Relaxed structures from a DFT study of gaseous SiCl(OMe); name: chloro(methoxo)silicon

They can include metastable forms and fragments. An ion may have rearranged or come apart. Learned potentials proposed many of the starting structures.

The neutral form of SiCl(OMe) (1 C, 1 Cl, 3 H, 1 O and 1 Si atoms, singlet), relaxed in ωB97X-D3(BJ):
7
pbc="F F F"
Si -1.828 0.308 0.841
Cl -1.706 1.689 -0.751
C 0.759 -0.39 -0.061
O -0.401 -0.461 0.759
H 0.901 -1.359 -0.544
H 0.655 0.388 -0.819
H 1.62 -0.175 0.574

The cation of SiCl(OMe) (1 C, 1 Cl, 3 H, 1 O and 1 Si atoms, charge +1, doublet), relaxed in ωB97X-D3(BJ):
7
pbc="F F F"
Si -0.581 -1.407 0.966
Cl -1.61 -1.416 2.645
C 0.485 0.6 -0.798
O -0.196 -0.047 0.319
H -0.271 1.173 -1.33
H 0.936 -0.155 -1.438
H 1.238 1.252 -0.363

The anion of SiCl(OMe) (1 C, 1 Cl, 3 H, 1 O and 1 Si atoms, charge -1, doublet), relaxed in ωB97X-D3(BJ):
7
pbc="F F F"
Si -1.625 0.388 1.082
Cl -1.673 1.86 -0.652
C 0.702 -0.435 -0.103
O -0.571 -0.765 0.38
H 1.259 -1.359 -0.309
H 0.638 0.151 -1.028
H 1.27 0.159 0.63
